Relaxed structures: R-3m MgAl2Se4(0001) on R-3m RbLaO2(0001)

2 cells of MgAl2Se4(0001) on 2 of RbLaO2(0001), with [1-210] along [11-20]; the film is strained by −3.9% and −3.9% in the plane and +2.5% along its normal. The learned potential PET-MAD placed the film on the substrate, for up to three pairs of terminations. DFT then relaxed up to 6 Å on each side of the interface, with the rest of the substrate held and the rest of the film rigid, and the same atoms of each slab alone.

The interface (8 Al, 6 La, 4 Mg, 12 O, 6 Rb and 16 Se atoms), relaxed in r2SCAN+rVV10:
52
Lattice="-1.8612 3.2237 0 -5.5835 -3.2237 0 0 0 60.48" pbc="T T F"
Rb -3.918 -0.114 7.724
O -1.978 -1.141 9.492
O -5.531 -1.044 9.684
La -1.863 1.077 10.618
La -3.742 -2.157 10.851
O -1.928 3.184 11.911
O -3.683 0.024 11.993
Rb -5.583 -1.075 13.964
Rb -1.861 -1.075 13.964
O -3.722 -2.149 16.018
O -1.861 1.075 16.018
La -3.722 0 17.209
La 0 0 17.209
O -5.583 -1.075 18.401
O -1.861 -1.075 18.401
Rb -3.722 -2.149 20.454
Rb -1.861 1.075 20.454
O -3.772 -0.023 22.446
O -5.512 -3.177 22.541
La -1.848 -1.061 23.564
La -5.592 -1.073 23.819
O -1.93 1.041 24.748
O -3.598 -2.07 24.947
Rb -3.549 0.113 26.651
Se -3.54 -2.003 29.786
Se -1.683 1.221 29.771
Al -5.411 -0.934 30.907
Al -1.675 -0.924 30.911
Se -5.413 -0.924 33.179
Se -1.69 -0.923 33.183
Mg -3.552 -1.998 34.675
Mg -1.691 1.226 34.675
Se -5.414 -3.075 36.159
Se -3.553 0.148 36.159
Al -5.41 -3.069 38.437
Al -3.549 0.154 38.437
Se -3.55 -1.995 39.561
Se -1.689 1.229 39.561
Se -5.411 -3.072 42.972
Se -3.55 0.152 42.972
Al -3.551 -1.998 44.095
Al -1.689 1.226 44.095
Se -3.552 -1.996 46.372
Se -1.691 1.228 46.372
Mg -5.413 -3.072 47.857
Mg -3.552 0.151 47.857
Se -5.414 -0.926 49.337
Se -1.691 -0.926 49.337
Al -5.411 -0.931 51.614
Al -1.689 -0.931 51.614
Se -5.412 -3.079 52.739
Se -3.55 0.144 52.739

The strained slab of R-3m MgAl2Se4(0001) alone (8 Al, 4 Mg and 16 Se atoms), relaxed in r2SCAN+rVV10:
28
Lattice="-1.8612 3.2237 0 -5.5835 -3.2237 0 0 0 36" pbc="T T F"
Se -3.554 -1.964 6.536
Se -1.694 1.261 6.534
Al -5.417 -0.891 7.663
Al -1.693 -0.889 7.663
Se -5.42 -0.887 9.938
Se -1.695 -0.885 9.938
Mg -3.558 -1.96 11.427
Mg -1.697 1.264 11.427
Se -5.42 -3.038 12.911
Se -3.559 0.186 12.911
Al -5.416 -3.032 15.189
Al -3.555 0.192 15.189
Se -3.556 -1.957 16.313
Se -1.694 1.267 16.313
Se -5.417 -3.034 19.724
Se -3.555 0.19 19.724
Al -3.557 -1.96 20.847
Al -1.696 1.264 20.847
Se -3.558 -1.958 23.124
Se -1.697 1.266 23.124
Mg -5.419 -3.035 24.609
Mg -3.558 0.189 24.609
Se -5.42 -0.889 26.089
Se -1.697 -0.889 26.089
Al -5.417 -0.893 28.366
Al -1.695 -0.893 28.366
Se -5.418 -3.042 29.491
Se -3.556 0.182 29.491
